Relaxed crystal structures

Na2HoMoO4(PO4) (Ibca), relaxed in r2SCAN:
{"group": "Ibca", "cell": {"a": 6.847, "b": 12.029, "c": 17.937}, "sites": [["Na", "16f", 0.0086, 0.0544, 0.1538], ["Ho", "8d", 0.25, 0.3207, 0], ["Mo", "8e", 0, 0.25, 0.3222], ["P", "8d", 0.25, 0.0679, 0], ["O", "16f", 0.0375, 0.1297, 0.7687], ["O", "16f", 0.0743, 0.1477, 0.0073], ["O", "16f", 0.2108, 0.228, 0.3788], ["O", "16f", 0.2391, 0.0082, 0.5685]]}

K2HoMoO4(PO4) (Ibca), relaxed in r2SCAN:
{"group": "Ibca", "cell": {"a": 6.856, "b": 12.07, "c": 19.708}, "sites": [["K", "16f", 0.0311, 0.0813, 0.156], ["Ho", "8d", 0.25, 0.3237, 0], ["Mo", "8e", 0, 0.25, 0.336], ["P", "8d", 0.25, 0.0688, 0], ["O", "16f", 0.0523, 0.1342, 0.7855], ["O", "16f", 0.076, 0.1501, 0.0072], ["O", "16f", 0.2113, 0.2231, 0.3867], ["O", "16f", 0.2333, 0.0075, 0.5617]]}

Na2HoWO4(PO4) (Ibca), relaxed in r2SCAN:
{"group": "Ibca", "cell": {"a": 6.85, "b": 12.046, "c": 17.971}, "sites": [["Na", "16f", 0.0064, 0.053, 0.1543], ["Ho", "8d", 0.25, 0.3211, 0], ["W", "8e", 0, 0.25, 0.3223], ["P", "8d", 0.25, 0.0682, 0], ["O", "16f", 0.0397, 0.1293, 0.7684], ["O", "16f", 0.0743, 0.1479, 0.0068], ["O", "16f", 0.2114, 0.227, 0.379], ["O", "16f", 0.2399, 0.0079, 0.5684]]}

K2HoWO4(PO4) (Ibca), relaxed in r2SCAN:
{"group": "Ibca", "cell": {"a": 6.86, "b": 12.085, "c": 19.728}, "sites": [["K", "16f", 0.0299, 0.0803, 0.1563], ["Ho", "8d", 0.25, 0.324, 0], ["W", "8e", 0, 0.25, 0.3361], ["P", "8d", 0.25, 0.0691, 0], ["O", "16f", 0.0538, 0.1337, 0.7851], ["O", "16f", 0.076, 0.1502, 0.007], ["O", "16f", 0.2119, 0.2222, 0.3868], ["O", "16f", 0.2337, 0.0072, 0.5616]]}

Na2HoMoO4(AsO4) (Ibca), relaxed in r2SCAN:
{"group": "Ibca", "cell": {"a": 7.025, "b": 12.37, "c": 17.877}, "sites": [["Na", "16f", 0.0104, 0.0471, 0.1569], ["Ho", "8d", 0.25, 0.3159, 0], ["Mo", "8e", 0, 0.25, 0.322], ["As", "8d", 0.25, 0.0639, 0], ["O", "16f", 0.0227, 0.131, 0.7688], ["O", "16f", 0.0661, 0.1509, 0.0089], ["O", "16f", 0.2054, 0.2369, 0.3795], ["O", "16f", 0.2439, 0.0199, 0.5742]]}
